Crystal record: Tl2NbBr2I4 (I4/mmm)

Tl2NbBr2I4 was built from Cs2NbBr2I4 (I4/mmm; itself a constructed crystal) by replacing Cs by Tl.

How was it computed?
r2SCAN: meta-GGA DFT (our DFT code), gave the structure
HSE06: hybrid DFT (our DFT code), at the r2SCAN geometry
PBEsol: plane-wave DFT (our DFT code), relaxed for itself
SevenNet-0: machine-learned potential, relaxed for itself

Computing times, on virtual CPUs of a shared AMD EPYC server
Method | k-points | One run
r2SCAN (our DFT code) | 5×5×5 | 40 s on 1 CPU
r2SCAN (GPAW) | 5×5×5 | not given
PBEsol (our DFT code) | 5×5×5 | 30 s on 1 CPU
rSCAN (GPAW) | 5×5×5 | not given
HSE06 (our DFT code) | 5×5×5 | 31 s on 8 CPUs
SevenNet-0 | n/a | under 1 s on 1 CPU
PBEsol+DMFT (w2dynamics) | 6×6×6 | not given
One run is the wall time to compute the 9-atom cell from scratch, at fixed geometry with those k-points, plus any analysis of its bands, orbitals and charges, which differs between methods. DMFT's k-points and times are for primitive cells, which can have fewer atoms, and one run covers its bands and all the iterations of its loop.

The cell's proportions changed by 28% as it relaxed. A machine-learned potential finds that this structure, once disturbed, distorts and gains at least 21 meV per atom. The formation energy's elemental references include the Br2 molecule and the I2 molecule. HSE06 tends to make a metal's bands too wide and its moments too large, so a GGA is often nearer to measurement. The density of states is a broadened average over interpolated bands, and can be 20% or more from the value at the Fermi level itself. A review of the runs doubts the density of states and band gap from HSE06 (our DFT code), as a missing or small moment may come from starting with too little spin, or none.

Where are the atoms?
The crystal is tetragonal (I4/mmm). Its primitive cell in POSCAR format:
Tl2NbBr2I4
1.0
-4.2109 4.2109 4.6636
4.2109 -4.2109 4.6636
4.2109 4.2109 -4.6636
Br Nb I Tl
2 1 4 2
Direct
0.2673 0.2673 0
0.7327 0.7327 0
0 0 0
0.2374 0.2374 0.4748
0.7626 0.7626 0.5252
0.2374 0.7626 0
0.7626 0.2374 0
0.75 0.25 0.5
0.25 0.75 0.5

What does the calculation predict?
Property | r2SCAN | HSE06 | PBEsol | SevenNet-0
Formation energy (eV/atom) | −0.904 | n/a | −0.790 | −0.824
Volume per atom (Å³) | 36.75 | n/a | 33.76 | 39.75
Density of states at E_F (states/eV per atom) | 0.70 | 0.46 | 0.83 | n/a
Highest phonon at Γ (cm⁻¹) | n/a | n/a | 264 | 236

It has no band gap in r2SCAN, and the states at the Fermi level are mainly Nb d. It has none in HSE06 either. Dynamical mean-field theory (PBEsol+DMFT in w2dynamics; U = 3.1 eV and J = 0.48 eV on Nb d; a static U of 3 eV on Br p and 3 eV on I p) describes the paramagnet at 600 K. Such results depend on U and J, and some true Mott insulators stay metals. The paramagnet is a bad metal, in which d electrons of Nb scatter too strongly to form quasiparticles, so it has no mass enhancement. It has unscreened d moments of up to 1.0 μB.

What is known of its stability?
At 0 K, PBEsol finds a vibration that is very soft or unstable.